Relaxed structures: Pnma LaCrO3(100) on R3m BaTiO3(11-20)

1 cell of LaCrO3(100) on 2 of BaTiO3(11-20), with [001] along [1-102]; the film is strained by +3.4% and +2.7% in the plane and −2.1% along its normal. The learned potential PET-MAD placed the film on the substrate, for up to three pairs of terminations. DFT then relaxed up to 6 Å on each side of the interface, with the rest of the substrate held and the rest of the film rigid, and the same atoms of each slab alone.

The interface (14 Ba, 14 Cr, 14 La, 84 O and 14 Ti atoms), relaxed in r2SCAN+rVV10:
140
Lattice="0.0153 5.6645 0 -8.0031 0 0 0 0 51.2" pbc="T T F"
O -6.028 4.232 6.629
O -2.026 4.232 6.629
Ba -4.006 5.642 7.662
Ba -0.004 5.642 7.662
O -4.043 2.667 7.805
O -0.041 2.667 7.805
Ti -5.999 3.031 7.885
Ti -1.997 3.031 7.885
O -6.046 1.244 9.145
O -2.044 1.244 9.145
O -6.033 4.158 9.296
O -2.031 4.158 9.296
Ti -5.945 0.079 10.603
Ti -1.943 0.079 10.603
O -4.062 5.612 10.607
O -0.061 5.612 10.607
Ba -3.997 2.823 10.659
Ba 0.005 2.823 10.659
O -6.042 1.338 12.024
O -2.04 1.338 12.024
O -6.034 4.17 12.059
O -2.033 4.17 12.059
O -4.062 2.771 13.455
O -0.06 2.771 13.455
Ti -5.956 2.886 13.455
Ti -1.955 2.886 13.455
Ba -3.989 5.661 13.455
Ba 0.013 5.661 13.455
O -6.042 1.338 14.886
O -2.04 1.338 14.886
O -6.034 4.17 14.851
O -2.033 4.17 14.851
Ti -5.964 0.054 16.282
Ti -1.962 0.054 16.282
Ba -3.997 2.829 16.282
Ba 0.005 2.829 16.282
O -4.054 5.604 16.282
O -0.053 5.604 16.282
O -6.042 1.338 17.678
O -2.04 1.338 17.678
O -6.034 4.17 17.713
O -2.033 4.17 17.713
O -4.062 2.771 19.109
O -0.06 2.771 19.109
Ti -5.956 2.886 19.109
Ti -1.955 2.886 19.109
Ba -3.989 5.661 19.109
Ba 0.013 5.661 19.109
O -6.04 1.332 20.546
O -2.045 1.333 20.546
O -6.036 4.168 20.5
O -2.031 4.169 20.499
Ti -5.949 0.036 21.941
Ti -1.95 0.038 21.94
Ba -3.996 2.822 21.932
Ba 0.005 2.819 21.933
O -4.063 5.599 21.941
O -0.062 5.62 21.939
O -6.02 1.346 23.342
O -2.054 1.338 23.343
O -6.052 4.173 23.344
O -2.01 4.165 23.343
Ba 0.004 5.647 24.748
O -0.048 2.708 24.828
Ti -5.973 2.849 24.764
O -4.045 2.87 24.811
Ti -1.986 2.853 24.766
Ba -3.999 5.651 24.763
O -6.135 4.178 26.11
O -1.923 4.192 26.102
O -5.909 1.475 26.206
O -2.166 1.488 26.218
La -4.012 2.79 27.526
La -0.007 2.752 27.463
Cr -6.006 5.609 27.493
Cr -2.031 5.61 27.494
O -0.031 0.279 27.573
O -4.018 5.263 27.583
O -6.321 4.098 28.724
O -1.722 4.084 28.712
O -5.743 1.292 28.901
O -2.316 1.278 28.916
O -4.023 3.183 30.119
La -0.018 5.578 30.088
O -0.023 2.393 30.174
Cr -6.017 2.794 30.158
Cr -2.03 2.792 30.157
La -4.021 5.652 30.213
O -6.328 4.323 31.369
O -1.718 4.328 31.363
O -5.72 1.487 31.613
O -2.325 1.494 31.62
La -0.027 2.805 32.739
O -4.032 5.217 32.788
Cr -6.016 5.611 32.827
Cr -2.016 5.612 32.827
O -0.017 0.338 32.863
La -4.021 2.754 32.915
O -6.324 4.038 34.024
O -1.724 4.052 34.022
O -5.734 1.221 34.307
O -2.333 1.205 34.306
La -0.011 5.584 35.417
O -0.038 2.385 35.538
Cr -6.026 2.779 35.504
Cr -2.023 2.779 35.504
O -4.011 3.17 35.466
La -4.021 5.639 35.593
O -6.318 4.334 36.703
O -1.713 4.351 36.704
O -5.724 1.518 36.982
O -2.323 1.504 36.984
La -0.027 2.805 38.094
O -4.032 5.217 38.143
O -0.017 0.338 38.219
Cr -6.016 5.611 38.182
Cr -2.016 5.612 38.182
La -4.021 2.754 38.271
O -6.324 4.038 39.379
O -1.724 4.052 39.377
O -5.733 1.235 39.699
O -2.321 1.238 39.697
La -0.014 5.624 40.729
O -0.031 2.39 40.908
Cr -6.042 2.785 40.907
Cr -2.01 2.789 40.908
O -4.02 3.152 40.926
La -4.033 0.043 41.026
O -6.336 4.407 41.938
O -1.701 4.41 41.938
O -5.775 1.554 42.545
O -2.281 1.547 42.557
O -4.029 5.358 43.41
La -0.021 2.879 43.525
Cr -6.119 5.484 43.492
Cr -1.906 5.49 43.492
O -0.023 0.408 43.594
La -4.025 3.036 43.703
O -6.13 3.913 44.541
O -1.915 3.925 44.541

The strained slab of Pnma LaCrO3(100) alone (14 Cr, 14 La and 42 O atoms), relaxed in r2SCAN+rVV10:
70
Lattice="0.0153 5.6645 0 -8.0031 0 0 0 0 32" pbc="T T F"
O -5.92 1.763 7.056
O -2.135 1.755 7.056
La -0.024 2.621 7.896
Cr -5.975 0.136 8.031
Cr -2.091 0.131 8.032
La -4.026 2.757 8.041
O -4.019 5.334 7.974
O -0.026 0.248 8.08
O -6.255 4.01 9.041
O -1.787 4.008 9.037
O -5.777 1.113 9.605
O -2.283 1.113 9.605
La -0.014 5.545 10.525
O -0.024 2.417 10.611
Cr -6.025 2.785 10.623
Cr -2.023 2.783 10.623
O -4.022 3.126 10.606
La -4.019 5.568 10.759
O -6.298 4.355 11.796
O -1.744 4.355 11.794
O -5.761 1.559 12.164
O -2.284 1.561 12.165
La -0.026 2.809 13.22
O -0.016 0.342 13.345
O -4.031 5.221 13.27
Cr -6.016 5.615 13.309
Cr -2.016 5.616 13.309
La -4.02 2.758 13.397
O -6.323 4.042 14.506
O -1.724 4.056 14.504
O -5.733 1.225 14.789
O -2.332 1.209 14.788
O -4.011 3.174 15.948
La -0.01 5.588 15.899
O -0.037 2.389 16.02
Cr -6.025 2.783 15.986
Cr -2.022 2.783 15.986
La -4.021 5.643 16.075
O -6.317 4.338 17.184
O -1.712 4.355 17.186
O -5.723 1.522 17.464
O -2.322 1.508 17.466
La -0.026 2.809 18.576
O -4.031 5.221 18.625
O -0.016 0.342 18.701
Cr -6.016 5.615 18.665
Cr -2.016 5.616 18.664
La -4.02 2.758 18.753
O -6.323 4.042 19.861
O -1.724 4.056 19.859
O -5.732 1.239 20.181
O -2.32 1.241 20.179
La -0.013 5.628 21.211
O -0.03 2.394 21.39
Cr -6.041 2.789 21.389
Cr -2.01 2.793 21.39
O -4.019 3.156 21.408
La -4.032 0.047 21.509
O -6.335 4.411 22.42
O -1.7 4.413 22.42
O -5.775 1.558 23.027
O -2.281 1.551 23.039
O -4.028 5.362 23.892
La -0.02 2.883 24.008
Cr -6.118 5.488 23.974
Cr -1.905 5.494 23.974
O -0.023 0.412 24.076
La -4.025 3.04 24.185
O -6.129 3.917 25.023
O -1.914 3.929 25.023

The interface (14 Ba, 14 Cr, 14 La, 84 O and 14 Ti atoms), relaxed in r2SCAN+rVV10:
140
Lattice="0.0153 5.6645 0 -8.0031 0 0 0 0 51.2" pbc="T T F"
O -6.028 4.232 6.587
O -2.026 4.232 6.587
Ba -4.006 5.642 7.62
Ba -0.004 5.642 7.62
O -4.043 2.667 7.763
O -0.041 2.667 7.763
Ti -5.999 3.031 7.843
Ti -1.997 3.031 7.843
O -6.046 1.244 9.103
O -2.044 1.244 9.103
O -6.033 4.158 9.254
O -2.031 4.158 9.254
Ti -5.945 0.079 10.561
Ti -1.943 0.079 10.561
Ba -3.997 2.823 10.617
Ba 0.005 2.823 10.617
O -4.062 5.612 10.565
O -0.061 5.612 10.565
O -6.042 1.338 11.982
O -2.04 1.338 11.982
O -6.034 4.17 12.017
O -2.033 4.17 12.017
O -4.062 2.771 13.413
O -0.06 2.771 13.413
Ti -5.956 2.886 13.413
Ti -1.955 2.886 13.413
Ba -3.989 5.661 13.413
Ba 0.013 5.661 13.413
O -6.042 1.338 14.844
O -2.04 1.338 14.844
O -6.034 4.17 14.809
O -2.033 4.17 14.809
Ti -5.964 0.054 16.24
Ti -1.962 0.054 16.24
Ba -3.997 2.829 16.24
Ba 0.005 2.829 16.24
O -4.054 5.604 16.24
O -0.053 5.604 16.24
O -6.042 1.338 17.636
O -2.04 1.338 17.636
O -6.034 4.17 17.671
O -2.033 4.17 17.671
O -4.062 2.771 19.067
O -0.06 2.771 19.067
Ti -5.956 2.886 19.067
Ti -1.955 2.886 19.067
Ba -3.989 5.661 19.067
Ba 0.013 5.661 19.067
O -6.04 1.333 20.504
O -2.045 1.334 20.504
O -6.036 4.17 20.457
O -2.031 4.17 20.457
Ti -5.949 0.036 21.898
Ti -1.95 0.038 21.897
Ba -3.996 2.823 21.889
Ba 0.005 2.82 21.891
O -4.063 5.6 21.898
O -0.062 5.621 21.896
O -6.021 1.349 23.299
O -2.054 1.34 23.3
O -6.053 4.176 23.301
O -2.01 4.167 23.299
Ti -5.973 2.851 24.721
Ti -1.987 2.854 24.723
Ba 0.004 5.649 24.705
Ba -3.999 5.653 24.719
O -0.048 2.711 24.786
O -4.045 2.872 24.767
O -6.135 4.18 26.067
O -1.923 4.195 26.058
O -5.908 1.478 26.163
O -2.167 1.491 26.174
La -0.007 2.755 27.419
Cr -6.006 5.612 27.45
O -0.032 0.282 27.529
La -4.013 2.793 27.483
O -4.019 5.266 27.54
Cr -2.031 5.612 27.451
O -6.321 4.101 28.68
O -1.722 4.087 28.668
O -5.744 1.295 28.858
O -2.316 1.28 28.872
La -0.019 5.582 30.043
O -0.023 2.397 30.131
Cr -6.017 2.797 30.115
Cr -2.03 2.796 30.113
O -4.023 3.187 30.074
La -4.022 5.656 30.169
O -6.329 4.327 31.325
O -1.719 4.332 31.318
O -5.721 1.491 31.57
O -2.326 1.498 31.577
La -0.028 2.809 32.695
O -4.032 5.221 32.744
O -0.018 0.342 32.819
Cr -6.017 5.615 32.783
Cr -2.017 5.616 32.783
La -4.021 2.758 32.872
O -6.324 4.042 33.98
O -1.725 4.056 33.978
O -5.735 1.225 34.263
O -2.333 1.209 34.262
O -4.012 3.174 35.422
La -0.011 5.588 35.373
O -0.039 2.389 35.495
Cr -6.027 2.783 35.461
Cr -2.024 2.783 35.46
La -4.022 5.643 35.549
O -6.319 4.338 36.659
O -1.714 4.355 36.66
O -5.725 1.522 36.938
O -2.324 1.508 36.94
La -0.028 2.809 38.05
O -4.032 5.221 38.1
Cr -6.017 5.615 38.139
Cr -2.017 5.616 38.139
O -0.018 0.342 38.175
La -4.021 2.758 38.227
O -6.324 4.042 39.335
O -1.725 4.056 39.333
O -2.346 1.281 39.523
O -5.65 1.221 39.694
Cr -1.98 2.731 40.826
Cr -6.025 2.826 40.778
La -0.138 5.551 40.8
O -7.905 2.303 40.868
O -4.05 3.131 40.923
La -4.005 5.66 40.993
O -6.271 4.401 41.933
O -2.227 1.234 42.005
O -1.609 4.026 42.141
O -5.729 1.424 42.806
La -7.959 2.825 43.483
O -0.115 0.206 43.575
La -3.939 2.989 43.614
Cr -6.207 5.449 43.552
Cr -1.987 0.441 43.69
O -3.614 5.269 43.66
O -2.001 2.091 44.584
O -6.077 3.93 44.552

The strained slab of Pnma LaCrO3(100) alone (14 Cr, 14 La and 42 O atoms), relaxed in r2SCAN+rVV10:
70
Lattice="0.0153 5.6645 0 -8.0031 0 0 0 0 32" pbc="T T F"
O -5.923 1.765 7.014
O -2.136 1.764 7.014
La -0.026 2.621 7.857
O -4.018 5.343 7.94
Cr -5.977 0.136 7.992
Cr -2.089 0.136 7.992
O -0.031 0.247 8.037
La -4.028 2.755 7.998
O -6.255 4.014 8.998
O -1.79 4.014 8.998
O -5.784 1.116 9.562
O -2.277 1.117 9.563
La -0.016 5.55 10.483
O -0.024 2.425 10.566
Cr -6.026 2.788 10.581
Cr -2.024 2.789 10.579
O -4.024 3.128 10.56
La -4.019 5.572 10.712
O -6.298 4.359 11.754
O -1.746 4.36 11.753
O -5.762 1.564 12.121
O -2.284 1.567 12.122
La -0.027 2.815 13.177
O -4.032 5.227 13.226
O -0.017 0.347 13.302
Cr -6.016 5.621 13.265
Cr -2.016 5.622 13.265
La -4.021 2.764 13.354
O -6.323 4.048 14.462
O -1.724 4.062 14.46
O -5.734 1.231 14.745
O -2.333 1.215 14.745
Cr -6.026 2.789 15.943
Cr -2.023 2.789 15.942
O -4.011 3.18 15.905
La -0.011 5.593 15.855
O -0.038 2.395 15.977
La -4.021 5.649 16.032
O -6.318 4.344 17.141
O -1.713 4.361 17.142
O -5.724 1.527 17.42
O -2.323 1.514 17.423
La -0.027 2.815 18.533
O -4.032 5.227 18.582
Cr -6.016 5.621 18.621
Cr -2.016 5.622 18.621
O -0.017 0.347 18.657
La -4.021 2.764 18.709
O -6.323 4.048 19.818
O -1.724 4.062 19.816
O -2.345 1.287 20.005
O -5.649 1.227 20.176
Cr -1.979 2.737 21.308
Cr -6.024 2.832 21.26
La -0.137 5.557 21.283
O -7.904 2.309 21.35
O -4.049 3.137 21.406
La -4.019 0.001 21.475
O -6.27 4.406 22.415
O -2.226 1.24 22.487
O -1.609 4.032 22.623
O -5.728 1.43 23.288
La -7.959 2.83 23.965
Cr -6.207 5.455 24.034
O -0.114 0.212 24.057
La -3.938 2.995 24.096
O -3.613 5.275 24.142
Cr -1.986 0.447 24.172
O -6.077 3.936 25.035
O -2 2.096 25.067
